Relaxed structures from a DFT study of the etch step (*O)SiF3 + COF2(g) → *OCOF + SiF4(g) (COF2 breaking the last Si-O back bond; once the site has reacted with 2 HF) on amorphous SiO2 with 4.1 OH per nm²

They can include metastable forms, forms that only their symmetry keeps from distorting, and reference structures, such as a clean host or a free molecule. Many lattices were held, and may come from another functional. Learned potentials proposed many of the starting structures, and made any amorphous part.

A slab (1 C, 5 F, 13 H, 60 O and 29 Si atoms), relaxed in r2SCAN+rVV10 with the first 34 atoms held:
108
Lattice="12.0481 0 0 -0.1842 12.0409 0 0 0 25" pbc="T T F"
H 6.495 8.504 6
H 1.397 2.37 6.221
H 5.891 4.253 6.189
H 11.44 11.547 6.235
O 0.269 11.591 6.618
O 0.771 2.226 6.933
O 8.161 3.645 7.092
H 10.633 4.226 7.212
Si 6.606 3.958 7.436
Si 6.571 8.685 7.449
Si 0.771 0.764 7.654
O 7.192 10.182 7.744
H 2.94 4.14 7.884
Si 9.444 3.98 8.027
O 5.941 2.668 8.148
O 7.549 7.546 8.092
O 5.076 8.57 8.086
O 2.237 0.405 8.21
O 6.488 5.182 8.481
O 9.145 0.083 8.704
O 11.695 0.874 8.784
O 9.067 5.368 8.81
O 3.884 10.753 8.875
O 9.703 2.679 8.951
Si 7.654 6.183 8.968
Si 7.948 10.878 9.001
Si 3.326 0.06 9.347
Si 10.2 1.178 9.301
Si 4.285 9.267 9.312
O 8.806 9.659 9.647
O 2.968 8.441 9.835
O 6.863 11.426 10.101
O 5.329 9.28 10.562
O 2.308 11.819 10.685
Si 2.95 4.269 9.348
O 2.974 5.868 9.493
Si 5.348 2.518 9.65
O 4.481 1.15 9.66
O 4.318 3.706 10
O 1.717 3.58 10.179
O 7.343 6.469 10.527
Si 2.873 7.022 10.588
O 6.58 2.666 10.688
O 10.268 1.045 10.905
Si 9.268 9.519 11.196
O 1.456 6.799 11.346
O 10.816 9.901 11.385
O 4.171 7.037 11.573
Si 1.282 3.249 11.719
Si 7.148 11.522 11.714
O 11.718 3.078 11.779
O 9.017 8.033 11.751
O 9.038 3.148 11.906
Si 4.991 8.413 11.922
Si 10.373 2.208 12.033
Si 7.523 2.532 12
Si 7.689 7.13 11.953
Si 2.052 0.275 12.149
O 7.78 0.952 12.148
O 8.376 10.542 12.067
O 2.035 1.9 12.244
O 0.358 11.788 12.311
O 6.439 8.019 12.505
O 1.695 4.525 12.663
Si 11.637 10.419 12.667
Si 1.217 6.077 12.777
O 5.958 11.167 12.758
O 4.002 9.235 12.897
O 8.007 6.037 13.084
O 0.595 9.218 13.06
O 6.749 3.054 13.319
O 11.735 6.129 13.332
O 2.783 11.604 13.279
O 10.433 1.501 13.481
O 2.025 7.04 13.832
H 7.216 3.644 13.949
O 10.671 10.869 13.902
Si 3.435 10.291 13.986
Si 1.28 8.425 14.303
H 6.579 1.439 14.394
Si 6.098 11.221 14.409
Si 10.752 0.33 14.535
Si 8.235 6.194 14.687
O 6.703 0.644 14.942
Si 11.302 6.519 14.869
O 2.346 9.48 14.91
O 4.63 10.779 14.942
O 9.728 6.777 14.957
O 7.14 10.102 14.964
H 8.048 10.373 15.149
O 8.059 4.642 15.152
O 0.071 0.774 15.286
O 0.067 7.907 15.27
H 7.161 8.093 15.312
O 7.159 7.129 15.425
O 9.502 0.233 15.574
O 11.63 5.334 15.922
H 0.402 0.224 16
H 8.22 4.332 16.046
H 0.485 5.037 16.05
O 9.543 9.439 16.592
F 8.36 2.29 16.772
Si 8.896 0.817 16.924
C 10.586 9.296 17.112
F 11.591 10.159 17.07
F 7.585 11.938 17.495
F 10.948 8.293 17.869
F 10.031 0.878 18.015

A slab (1 C, 5 F, 13 H, 60 O and 29 Si atoms), relaxed in r2SCAN+rVV10 with the first 34 atoms held:
108
Lattice="12.0481 0 0 -0.1842 12.0409 0 0 0 25" pbc="T T F"
H 6.495 8.504 6
H 1.397 2.37 6.221
H 5.891 4.253 6.189
H 11.44 11.547 6.236
O 0.269 11.591 6.618
O 0.771 2.226 6.933
O 8.161 3.645 7.092
H 10.633 4.226 7.212
Si 6.606 3.958 7.436
Si 6.571 8.685 7.449
Si 0.771 0.764 7.654
O 7.192 10.182 7.744
H 2.94 4.14 7.884
Si 9.444 3.98 8.027
O 5.941 2.668 8.148
O 7.549 7.546 8.092
O 5.076 8.57 8.086
O 2.237 0.405 8.21
O 6.488 5.182 8.481
O 9.145 0.083 8.704
O 11.695 0.874 8.784
O 9.067 5.368 8.81
O 3.884 10.753 8.875
O 9.703 2.679 8.951
Si 7.654 6.183 8.968
Si 7.948 10.878 9.001
Si 3.326 0.06 9.347
Si 10.2 1.178 9.301
Si 4.285 9.267 9.312
O 8.806 9.659 9.647
O 2.968 8.441 9.835
O 6.863 11.426 10.101
O 5.329 9.28 10.562
O 2.308 11.819 10.685
Si 2.937 4.271 9.351
O 2.975 5.869 9.5
Si 5.343 2.522 9.649
O 4.485 1.147 9.66
O 4.302 3.698 10.001
O 1.696 3.59 10.181
O 7.342 6.471 10.526
Si 2.87 7.025 10.595
O 6.576 2.688 10.686
O 10.252 1.043 10.906
Si 9.278 9.521 11.191
O 1.454 6.799 11.351
O 10.837 9.866 11.365
O 4.167 7.046 11.582
Si 1.267 3.255 11.723
Si 7.161 11.521 11.716
O 11.706 3.058 11.806
O 9.009 8.042 11.754
O 9.029 3.144 11.928
Si 4.988 8.422 11.927
Si 10.356 2.195 12.045
Si 7.505 2.546 12.007
Si 7.686 7.132 11.951
Si 2.04 0.286 12.138
O 8.423 10.579 12.053
O 7.74 0.964 12.155
O 2.031 1.908 12.235
O 0.34 11.795 12.258
O 6.438 8.024 12.505
Si 11.684 10.391 12.624
O 1.675 4.528 12.667
Si 1.204 6.082 12.785
O 5.994 11.123 12.772
O 4.007 9.253 12.903
O 0.671 9.216 13.002
O 8.006 6.037 13.08
O 6.729 3.072 13.323
O 11.719 6.153 13.328
O 2.75 11.609 13.275
O 10.389 1.459 13.491
O 2.026 7.032 13.842
H 7.168 3.693 13.94
O 10.763 10.833 13.9
Si 3.421 10.308 13.985
Si 1.288 8.429 14.292
H 6.608 1.438 14.394
Si 6.09 11.222 14.419
Si 10.908 0.314 14.479
Si 8.198 6.242 14.685
Si 11.289 6.56 14.868
O 9.707 6.774 14.946
O 2.345 9.486 14.912
O 4.596 10.843 14.934
O 6.701 0.647 14.954
O 7.126 10.105 14.98
O 0.268 0.811 15.096
O 7.946 4.724 15.24
O 0.049 7.953 15.233
H 7.116 8.184 15.182
O 7.138 7.23 15.376
O 9.732 0.177 15.664
H 0.673 0.299 15.8
H 7.619 10.351 15.79
O 11.658 5.387 15.921
H 7.527 4.616 16.098
H 0.526 5.247 16.168
F 6.038 2.837 16.654
C 9.577 11.399 16.674
O 8.679 10.748 17.114
F 10.796 11.349 17.251
F 5.628 0.434 17.566
F 7.997 1.485 17.581
Si 6.462 1.743 17.696
F 6.186 2.343 19.116

A slab (1 C, 5 F, 13 H, 60 O and 29 Si atoms), relaxed in r2SCAN+rVV10 with the first 34 atoms held:
108
Lattice="12.0481 0 0 -0.1842 12.0409 0 0 0 25" pbc="T T F"
H 6.495 8.504 6
H 1.397 2.37 6.221
H 5.891 4.253 6.189
H 11.44 11.547 6.235
O 0.269 11.591 6.618
O 0.771 2.226 6.933
O 8.161 3.645 7.092
H 10.633 4.226 7.212
Si 6.606 3.958 7.436
Si 6.571 8.685 7.449
Si 0.771 0.764 7.654
O 7.192 10.182 7.744
H 2.94 4.14 7.884
Si 9.444 3.98 8.027
O 5.941 2.668 8.148
O 7.549 7.546 8.092
O 5.076 8.57 8.086
O 2.237 0.405 8.21
O 6.488 5.182 8.481
O 9.145 0.083 8.704
O 11.695 0.874 8.784
O 9.067 5.368 8.81
O 3.884 10.753 8.875
O 9.703 2.679 8.951
Si 7.654 6.183 8.968
Si 7.948 10.878 9.001
Si 3.326 0.06 9.347
Si 10.2 1.178 9.301
Si 4.285 9.267 9.312
O 8.806 9.659 9.647
O 2.968 8.441 9.835
O 6.863 11.426 10.101
O 5.329 9.28 10.562
O 2.308 11.819 10.685
Si 2.946 4.27 9.349
O 2.97 5.868 9.493
Si 5.345 2.52 9.649
O 4.482 1.15 9.66
O 4.316 3.707 10
O 1.715 3.578 10.182
O 7.347 6.469 10.527
Si 2.87 7.022 10.59
O 6.578 2.672 10.687
O 10.269 1.043 10.905
Si 9.27 9.527 11.197
O 1.455 6.796 11.349
O 10.816 9.913 11.389
O 4.173 7.035 11.57
Si 1.287 3.249 11.725
Si 7.146 11.53 11.71
O 11.723 3.068 11.795
O 9.019 8.04 11.752
O 9.043 3.154 11.897
Si 7.692 7.134 11.95
Si 4.99 8.411 11.92
Si 10.372 2.205 12.035
Si 7.527 2.54 11.995
O 7.781 0.959 12.145
O 8.372 10.546 12.068
Si 2.061 0.275 12.154
O 2.047 1.901 12.244
O 0.366 11.793 12.328
O 6.441 8.02 12.503
O 1.693 4.527 12.665
Si 11.638 10.426 12.677
O 5.95 11.183 12.747
Si 1.217 6.079 12.786
O 4.007 9.236 12.895
O 8.013 6.044 13.084
O 0.588 9.224 13.077
O 6.761 3.068 13.318
O 11.728 6.135 13.33
O 2.801 11.605 13.279
O 10.404 1.506 13.489
O 2.025 7.051 13.828
H 7.227 3.669 13.934
O 10.657 10.877 13.9
Si 3.442 10.288 13.989
Si 1.285 8.429 14.315
H 6.566 1.458 14.39
Si 6.095 11.234 14.396
Si 10.732 0.333 14.545
Si 8.244 6.232 14.684
O 6.684 0.66 14.934
Si 11.313 6.541 14.87
O 9.735 6.825 14.934
O 2.357 9.481 14.912
O 7.176 10.138 14.939
O 4.648 10.76 14.943
H 8.093 10.441 14.96
O 8.095 4.685 15.183
O 0.023 0.804 15.318
O 0.072 7.918 15.286
H 7.146 8.128 15.276
O 7.167 7.168 15.42
O 9.466 0.191 15.567
H 11.586 4.487 15.758
O 11.783 5.411 15.928
H 0.306 0.223 16.036
H 8.011 4.448 16.11
F 8.298 2.283 16.69
F 9.931 9.394 16.744
Si 8.844 0.821 16.894
O 11.847 10.48 17.012
C 11.14 9.563 17.233
F 7.549 11.94 17.49
F 9.973 0.94 17.985
F 11.401 8.571 18.04

A slab (1 C, 5 F, 13 H, 60 O and 29 Si atoms), relaxed in r2SCAN+rVV10 with the first 34 atoms held:
108
Lattice="12.0481 0 0 -0.1842 12.0409 0 0 0 25" pbc="T T F"
H 6.495 8.504 6
H 1.397 2.37 6.221
H 5.891 4.253 6.189
H 11.44 11.547 6.235
O 0.269 11.591 6.618
O 0.771 2.226 6.933
O 8.161 3.645 7.092
H 10.633 4.226 7.212
Si 6.606 3.958 7.436
Si 6.571 8.685 7.449
Si 0.771 0.764 7.654
O 7.192 10.182 7.744
H 2.94 4.14 7.884
Si 9.444 3.98 8.027
O 5.941 2.668 8.148
O 7.549 7.546 8.092
O 5.076 8.57 8.086
O 2.237 0.405 8.21
O 6.488 5.182 8.481
O 9.145 0.083 8.704
O 11.695 0.874 8.784
O 9.067 5.368 8.81
O 3.884 10.753 8.875
O 9.703 2.679 8.951
Si 7.654 6.183 8.968
Si 7.948 10.878 9.001
Si 3.326 0.06 9.347
Si 10.2 1.178 9.301
Si 4.285 9.267 9.312
O 8.806 9.659 9.647
O 2.968 8.441 9.835
O 6.863 11.426 10.101
O 5.329 9.28 10.562
O 2.308 11.819 10.685
Si 2.948 4.267 9.349
O 2.967 5.866 9.492
Si 5.348 2.519 9.65
O 4.481 1.15 9.66
O 4.318 3.707 10
O 1.718 3.575 10.184
O 7.345 6.47 10.526
Si 2.872 7.021 10.587
O 6.581 2.668 10.687
O 10.269 1.044 10.906
Si 9.268 9.523 11.197
O 1.456 6.799 11.348
O 10.815 9.906 11.39
O 4.174 7.033 11.567
Si 1.285 3.243 11.725
Si 7.145 11.528 11.711
O 11.722 3.068 11.792
O 9.018 8.037 11.753
O 9.041 3.15 11.904
Si 4.991 8.41 11.919
Si 10.372 2.203 12.039
Si 7.525 2.537 11.999
Si 7.689 7.132 11.951
O 7.779 0.956 12.148
O 8.371 10.543 12.068
Si 2.059 0.268 12.155
O 2.041 1.895 12.249
O 0.366 11.78 12.328
O 6.44 8.021 12.504
O 1.695 4.523 12.666
Si 11.634 10.417 12.679
O 5.948 11.178 12.747
Si 1.218 6.075 12.778
O 4.001 9.229 12.893
O 8.007 6.041 13.083
O 0.579 9.209 13.079
O 6.752 3.064 13.317
O 11.735 6.127 13.335
O 2.798 11.598 13.281
O 10.415 1.496 13.488
O 2.026 7.035 13.834
H 7.216 3.655 13.947
O 10.655 10.869 13.901
Si 3.44 10.279 13.989
Si 1.28 8.416 14.315
H 6.553 1.459 14.387
Si 6.092 11.234 14.397
Si 10.741 0.329 14.546
Si 8.232 6.214 14.685
O 6.673 0.662 14.933
Si 11.294 6.515 14.87
O 2.353 9.468 14.91
O 7.178 10.143 14.941
O 4.646 10.75 14.943
O 9.724 6.807 14.951
H 8.093 10.454 14.966
O 8.048 4.669 15.165
O 0.04 0.777 15.318
O 0.076 7.888 15.288
H 7.153 8.125 15.258
O 7.16 7.166 15.41
O 9.476 0.194 15.573
H 0.4 4.893 15.947
O 11.585 5.31 15.91
H 0.31 0.191 16.035
H 8.237 4.354 16.052
F 8.344 2.289 16.728
F 9.895 9.378 16.716
Si 8.867 0.815 16.91
O 11.817 10.446 17.012
C 11.099 9.534 17.219
F 7.55 11.949 17.488
F 9.992 0.887 18.009
F 11.343 8.534 18.023

A slab (1 C, 5 F, 13 H, 60 O and 29 Si atoms), relaxed in r2SCAN+rVV10 with the first 34 atoms held:
108
Lattice="12.0481 0 0 -0.1842 12.0409 0 0 0 25" pbc="T T F"
H 6.495 8.504 6
H 1.397 2.37 6.221
H 5.891 4.253 6.189
H 11.44 11.547 6.235
O 0.269 11.591 6.618
O 0.771 2.226 6.933
O 8.161 3.645 7.092
H 10.633 4.226 7.212
Si 6.606 3.958 7.436
Si 6.571 8.685 7.449
Si 0.771 0.764 7.654
O 7.192 10.182 7.744
H 2.94 4.14 7.884
Si 9.444 3.98 8.027
O 5.941 2.668 8.148
O 7.549 7.546 8.092
O 5.076 8.57 8.086
O 2.237 0.405 8.21
O 6.488 5.182 8.481
O 9.145 0.083 8.704
O 11.695 0.874 8.784
O 9.067 5.368 8.81
O 3.884 10.753 8.875
O 9.703 2.679 8.951
Si 7.654 6.183 8.968
Si 7.948 10.878 9.001
Si 3.326 0.06 9.347
Si 10.2 1.178 9.301
Si 4.285 9.267 9.312
O 8.806 9.659 9.647
O 2.968 8.441 9.835
O 6.863 11.426 10.101
O 5.329 9.28 10.562
O 2.308 11.819 10.685
Si 2.95 4.269 9.349
O 2.971 5.868 9.494
Si 5.348 2.519 9.65
O 4.481 1.15 9.66
O 4.319 3.707 10
O 1.718 3.578 10.181
O 7.344 6.469 10.527
Si 2.872 7.022 10.589
O 6.581 2.667 10.687
O 10.269 1.045 10.904
Si 9.268 9.519 11.196
O 1.455 6.8 11.349
O 10.816 9.902 11.386
O 4.172 7.037 11.573
Si 1.283 3.248 11.721
Si 7.148 11.523 11.713
O 11.72 3.076 11.783
O 9.018 8.033 11.751
O 9.039 3.149 11.905
Si 4.991 8.413 11.922
Si 10.374 2.207 12.033
Si 7.524 2.534 12
Si 7.689 7.13 11.953
O 7.78 0.953 12.147
O 8.377 10.543 12.066
Si 2.053 0.274 12.15
O 2.037 1.9 12.246
O 0.359 11.787 12.314
O 6.44 8.02 12.504
O 1.696 4.525 12.664
Si 11.638 10.419 12.669
Si 1.217 6.077 12.78
O 5.958 11.168 12.757
O 4.003 9.235 12.897
O 8.007 6.037 13.083
O 0.594 9.216 13.061
O 6.75 3.055 13.319
O 11.735 6.13 13.336
O 2.786 11.604 13.28
O 10.429 1.498 13.48
O 2.025 7.039 13.836
H 7.215 3.647 13.947
O 10.672 10.868 13.904
Si 3.437 10.29 13.987
Si 1.28 8.425 14.305
H 6.579 1.442 14.392
Si 6.1 11.222 14.408
Si 10.751 0.33 14.536
Si 8.234 6.197 14.687
O 6.701 0.647 14.941
Si 11.3 6.523 14.872
O 2.347 9.48 14.91
O 4.634 10.776 14.942
O 9.726 6.782 14.955
O 7.147 10.107 14.962
O 8.06 4.645 15.153
H 8.052 10.384 15.154
O 0.068 0.78 15.286
O 0.068 7.909 15.275
H 7.163 8.097 15.31
O 7.156 7.132 15.422
O 9.5 0.23 15.573
O 11.626 5.339 15.926
H 0.406 0.229 15.996
H 8.213 4.336 16.049
H 0.483 5.058 16.074
O 9.551 9.45 16.657
F 8.359 2.291 16.77
Si 8.89 0.816 16.921
F 11.608 10.194 17.058
C 10.609 9.329 17.154
F 7.574 11.942 17.49
F 10.997 8.352 17.932
F 10.023 0.872 18.015

A slab (1 C, 1 F, 13 H, 60 O and 28 Si atoms), relaxed in r2SCAN+rVV10 with the first 34 atoms held:
103
Lattice="12.0481 0 0 -0.1842 12.0409 0 0 0 25" pbc="T T F"
H 6.495 8.504 6
H 1.397 2.37 6.221
H 5.891 4.253 6.189
H 11.44 11.547 6.235
O 0.269 11.591 6.618
O 0.771 2.226 6.933
O 8.161 3.645 7.092
H 10.633 4.226 7.212
Si 6.606 3.958 7.436
Si 6.571 8.685 7.449
Si 0.771 0.764 7.654
O 7.192 10.182 7.744
H 2.94 4.14 7.884
Si 9.444 3.98 8.027
O 5.941 2.668 8.148
O 7.549 7.546 8.092
O 5.076 8.57 8.086
O 2.237 0.405 8.21
O 6.488 5.182 8.481
O 9.145 0.083 8.704
O 11.695 0.874 8.784
O 9.067 5.368 8.81
O 3.884 10.753 8.875
O 9.703 2.679 8.951
Si 7.654 6.183 8.968
Si 7.948 10.878 9.001
Si 3.326 0.06 9.347
Si 10.2 1.178 9.301
Si 4.285 9.267 9.312
O 8.806 9.659 9.647
O 2.968 8.441 9.835
O 6.863 11.426 10.101
O 5.329 9.28 10.562
O 2.308 11.819 10.685
Si 2.954 4.27 9.346
O 2.971 5.867 9.492
Si 5.345 2.519 9.646
O 4.478 1.152 9.659
O 4.323 3.711 10
O 1.727 3.559 10.167
O 7.339 6.465 10.526
Si 2.868 7.022 10.589
O 6.581 2.662 10.677
O 10.273 1.056 10.906
Si 9.253 9.516 11.204
O 1.45 6.791 11.341
O 10.794 9.899 11.437
O 4.17 7.037 11.57
Si 1.288 3.249 11.708
Si 7.143 11.534 11.713
O 11.718 3.104 11.76
O 9.006 8.029 11.753
O 9.03 3.172 11.887
Si 4.988 8.412 11.923
Si 10.369 2.244 12.006
Si 7.52 2.541 11.99
Si 7.68 7.121 11.956
O 7.796 0.963 12.138
O 8.359 10.54 12.072
Si 2.045 0.258 12.153
O 2.005 1.886 12.254
O 0.352 11.765 12.317
O 6.435 8.016 12.508
O 1.714 4.517 12.647
Si 11.623 10.41 12.716
Si 1.226 6.068 12.78
O 5.946 11.197 12.752
O 4.011 9.241 12.9
O 8.002 6.026 13.082
O 0.544 9.202 13.146
O 6.736 3.07 13.298
O 11.745 6.105 13.334
O 2.774 11.588 13.282
O 10.428 1.558 13.471
O 2.046 7.039 13.811
H 7.191 3.661 13.938
Si 3.43 10.279 14
O 10.672 10.936 13.95
H 6.51 1.489 14.374
Si 1.283 8.386 14.352
Si 6.082 11.27 14.404
Si 10.875 0.417 14.502
Si 8.237 6.16 14.69
O 6.692 0.699 14.912
Si 11.335 6.449 14.894
O 2.363 9.448 14.922
O 4.63 10.792 14.94
O 9.748 6.676 14.974
O 7.162 10.189 14.977
H 8.051 10.529 15.13
O 0.248 0.717 15.2
O 7.983 4.628 15.184
H 7.165 8.09 15.23
O 0.108 7.807 15.323
H 0.506 1.624 15.383
O 7.184 7.137 15.408
O 9.677 0.362 15.693
H 8.518 4.165 15.84
O 11.801 5.251 15.883
H 11.205 4.51 16.026
O 9.722 2.565 16.193
C 9.325 1.439 16.349
F 8.447 1.138 17.284

A slab (1 C, 1 F, 13 H, 60 O and 28 Si atoms), relaxed in r2SCAN+rVV10 with the first 34 atoms held:
103
Lattice="12.0481 0 0 -0.1842 12.0409 0 0 0 25" pbc="T T F"
H 6.495 8.504 6
H 1.397 2.37 6.221
H 5.891 4.253 6.189
H 11.44 11.547 6.235
O 0.269 11.591 6.618
O 0.771 2.226 6.933
O 8.161 3.645 7.092
H 10.633 4.226 7.212
Si 6.606 3.958 7.436
Si 6.571 8.685 7.449
Si 0.771 0.764 7.654
O 7.192 10.182 7.744
H 2.94 4.14 7.884
Si 9.444 3.98 8.027
O 5.941 2.668 8.148
O 7.549 7.546 8.092
O 5.076 8.57 8.086
O 2.237 0.405 8.21
O 6.488 5.182 8.481
O 9.145 0.083 8.704
O 11.695 0.874 8.784
O 9.067 5.368 8.81
O 3.884 10.753 8.875
O 9.703 2.679 8.951
Si 7.654 6.183 8.968
Si 7.948 10.878 9.001
Si 3.326 0.06 9.347
Si 10.2 1.178 9.301
Si 4.285 9.267 9.312
O 8.806 9.659 9.647
O 2.968 8.441 9.835
O 6.863 11.426 10.101
O 5.329 9.28 10.562
O 2.308 11.819 10.685
Si 2.944 4.269 9.348
O 2.969 5.866 9.493
Si 5.343 2.521 9.647
O 4.481 1.15 9.66
O 4.311 3.705 10
O 1.711 3.569 10.175
O 7.349 6.471 10.528
Si 2.872 7.021 10.589
O 6.578 2.676 10.677
O 10.269 1.05 10.905
Si 9.266 9.525 11.199
O 1.457 6.792 11.347
O 10.813 9.906 11.405
O 4.173 7.037 11.57
Si 1.286 3.246 11.72
Si 7.147 11.533 11.711
O 11.721 3.072 11.802
O 9.015 8.042 11.757
O 9.032 3.164 11.894
Si 4.992 8.412 11.923
Si 10.361 2.22 12.026
Si 7.515 2.547 11.992
Si 7.692 7.128 11.957
O 7.777 0.966 12.137
O 8.38 10.557 12.067
Si 2.055 0.268 12.152
O 2.033 1.895 12.252
O 0.357 11.788 12.321
O 6.44 8.016 12.508
O 1.712 4.518 12.655
Si 11.644 10.414 12.685
Si 1.229 6.069 12.782
O 5.956 11.176 12.751
O 4.013 9.238 12.901
O 8.022 6.035 13.083
O 0.59 9.215 13.087
O 6.734 3.078 13.3
O 11.74 6.104 13.323
O 2.785 11.596 13.278
O 10.378 1.508 13.48
O 2.034 7.041 13.824
H 7.2 3.656 13.946
O 10.686 10.887 13.926
Si 3.436 10.285 13.995
Si 1.284 8.412 14.325
H 6.522 1.48 14.363
Si 6.09 11.256 14.402
Si 10.788 0.353 14.513
Si 8.255 6.14 14.693
O 6.695 0.689 14.904
Si 11.341 6.487 14.866
O 2.361 9.464 14.916
O 4.634 10.792 14.94
O 9.756 6.69 14.987
O 7.161 10.172 14.98
O 8.014 4.605 15.172
H 7.159 8.048 15.241
H 8.045 10.515 15.16
O 0.103 0.707 15.301
O 0.075 7.878 15.283
O 7.191 7.097 15.425
H 0.304 1.633 15.467
O 9.538 0.162 15.627
H 8.584 4.091 15.759
O 11.846 5.246 15.787
O 9.345 2.326 16.239
C 9.081 1.163 16.348
H 11.932 5.388 16.733
F 8.283 0.703 17.295

A slab (1 C, 1 F, 13 H, 60 O and 28 Si atoms), relaxed in r2SCAN+rVV10 with the first 34 atoms held:
103
Lattice="12.0481 0 0 -0.1842 12.0409 0 0 0 25" pbc="T T F"
H 6.495 8.504 6
H 1.397 2.37 6.221
H 5.891 4.253 6.189
H 11.44 11.547 6.235
O 0.269 11.591 6.618
O 0.771 2.226 6.933
O 8.161 3.645 7.092
H 10.633 4.226 7.212
Si 6.606 3.958 7.436
Si 6.571 8.685 7.449
Si 0.771 0.764 7.654
O 7.192 10.182 7.744
H 2.94 4.14 7.884
Si 9.444 3.98 8.027
O 5.941 2.668 8.148
O 7.549 7.546 8.092
O 5.076 8.57 8.086
O 2.237 0.405 8.21
O 6.488 5.182 8.481
O 9.145 0.083 8.704
O 11.695 0.874 8.784
O 9.067 5.368 8.81
O 3.884 10.753 8.875
O 9.703 2.679 8.951
Si 7.654 6.183 8.968
Si 7.948 10.878 9.001
Si 3.326 0.06 9.347
Si 10.2 1.178 9.301
Si 4.285 9.267 9.312
O 8.806 9.659 9.647
O 2.968 8.441 9.835
O 6.863 11.426 10.101
O 5.329 9.28 10.562
O 2.308 11.819 10.685
Si 2.945 4.269 9.35
O 2.97 5.867 9.494
Si 5.346 2.52 9.649
O 4.481 1.15 9.66
O 4.313 3.704 10
O 1.712 3.576 10.181
O 7.345 6.474 10.526
Si 2.873 7.022 10.59
O 6.579 2.673 10.684
O 10.269 1.047 10.905
Si 9.268 9.521 11.196
O 1.457 6.797 11.349
O 10.819 9.895 11.387
O 4.174 7.037 11.571
Si 1.283 3.248 11.725
Si 7.151 11.528 11.712
O 11.719 3.069 11.8
O 9.015 8.038 11.755
O 9.037 3.152 11.91
Si 4.994 8.412 11.921
Si 10.367 2.208 12.035
Si 7.518 2.543 12.001
Si 7.69 7.127 11.956
Si 2.053 0.273 12.149
O 7.776 0.961 12.143
O 8.388 10.557 12.065
O 2.035 1.897 12.246
O 0.359 11.782 12.318
O 6.442 8.021 12.507
O 1.701 4.524 12.663
Si 11.65 10.402 12.666
Si 1.223 6.076 12.783
O 5.961 11.165 12.752
O 4.008 9.237 12.896
O 8.011 6.032 13.079
O 0.609 9.209 13.061
O 6.742 3.072 13.313
O 11.745 6.13 13.343
O 2.783 11.603 13.281
O 10.404 1.483 13.482
O 2.044 7.037 13.831
O 10.69 10.856 13.912
H 7.213 3.653 13.955
Si 3.44 10.289 13.986
Si 1.29 8.414 14.312
H 6.54 1.478 14.374
Si 6.095 11.25 14.402
Si 10.798 0.325 14.51
Si 8.245 6.158 14.689
O 6.7 0.68 14.909
Si 11.315 6.518 14.886
O 2.353 9.48 14.911
O 4.635 10.79 14.937
O 9.734 6.747 14.961
O 7.164 10.166 14.982
O 8.028 4.623 15.172
H 7.15 8.061 15.241
H 8.045 10.512 15.175
O 0.099 0.788 15.267
O 0.085 7.898 15.278
O 7.162 7.107 15.406
O 9.56 0.118 15.63
H 8.585 4.127 15.785
H 0.535 0.179 15.868
O 11.647 5.322 15.924
H 0.507 5.074 16.105
O 9.223 2.279 16.204
C 9.043 1.109 16.337
F 8.293 0.604 17.304

A slab (1 C, 1 F, 13 H, 60 O and 28 Si atoms), relaxed in r2SCAN+rVV10 with the first 34 atoms held:
103
Lattice="12.0481 0 0 -0.1842 12.0409 0 0 0 25" pbc="T T F"
H 6.495 8.504 6
H 1.397 2.37 6.221
H 5.891 4.253 6.189
H 11.44 11.547 6.236
O 0.269 11.59 6.618
O 0.771 2.226 6.933
O 8.161 3.645 7.092
H 10.634 4.226 7.212
Si 6.606 3.958 7.436
Si 6.571 8.685 7.449
Si 0.771 0.764 7.654
O 7.192 10.182 7.744
H 2.94 4.14 7.884
Si 9.444 3.98 8.027
O 5.941 2.668 8.148
O 7.549 7.546 8.092
O 5.076 8.57 8.086
O 2.237 0.405 8.21
O 6.488 5.182 8.481
O 9.145 0.083 8.704
O 11.695 0.874 8.784
O 9.067 5.368 8.81
O 3.884 10.753 8.875
O 9.703 2.679 8.951
Si 7.654 6.183 8.968
Si 7.948 10.878 9
Si 3.326 0.06 9.346
Si 10.2 1.178 9.301
Si 4.285 9.267 9.312
O 8.806 9.659 9.647
O 2.968 8.441 9.835
O 6.863 11.426 10.101
O 5.329 9.28 10.562
O 2.308 11.819 10.685
Si 2.944 4.268 9.348
O 2.967 5.866 9.493
Si 5.343 2.521 9.647
O 4.48 1.15 9.661
O 4.312 3.705 10.001
O 1.712 3.566 10.174
O 7.351 6.47 10.528
Si 2.872 7.021 10.589
O 6.578 2.675 10.678
O 10.27 1.051 10.906
Si 9.266 9.526 11.199
O 1.457 6.794 11.347
O 10.813 9.907 11.405
O 4.175 7.036 11.569
Si 1.287 3.245 11.719
Si 7.147 11.533 11.711
O 11.721 3.075 11.801
O 9.017 8.042 11.757
O 9.033 3.165 11.895
Si 4.994 8.41 11.923
Si 10.362 2.221 12.025
Si 7.516 2.547 11.993
Si 7.695 7.127 11.958
O 7.779 0.966 12.138
O 8.38 10.557 12.066
Si 2.056 0.267 12.152
O 2.032 1.894 12.253
O 0.358 11.786 12.324
O 6.442 8.014 12.509
O 1.715 4.518 12.653
Si 11.643 10.414 12.686
Si 1.23 6.068 12.781
O 5.955 11.178 12.751
O 4.015 9.235 12.901
O 8.028 6.034 13.083
O 0.587 9.212 13.088
O 6.735 3.077 13.301
O 11.741 6.104 13.322
O 2.787 11.595 13.278
O 10.382 1.51 13.48
O 2.035 7.039 13.825
H 7.2 3.656 13.948
O 10.685 10.887 13.927
Si 3.439 10.284 13.994
Si 1.286 8.411 14.325
H 6.517 1.49 14.359
Si 6.089 11.264 14.402
Si 10.79 0.354 14.513
Si 8.261 6.136 14.693
O 6.683 0.7 14.903
Si 11.352 6.482 14.869
O 2.362 9.463 14.916
O 4.636 10.79 14.941
O 9.766 6.67 14.992
O 7.169 10.19 14.981
O 8.01 4.603 15.175
H 7.175 8.051 15.236
H 8.043 10.548 15.181
O 0.104 0.706 15.303
O 0.081 7.876 15.287
O 7.201 7.101 15.421
H 0.298 1.631 15.481
O 9.537 0.166 15.625
H 8.586 4.091 15.757
O 11.87 5.248 15.795
O 9.371 2.33 16.245
C 9.091 1.171 16.349
H 0.066 5.438 16.703
F 8.287 0.717 17.294
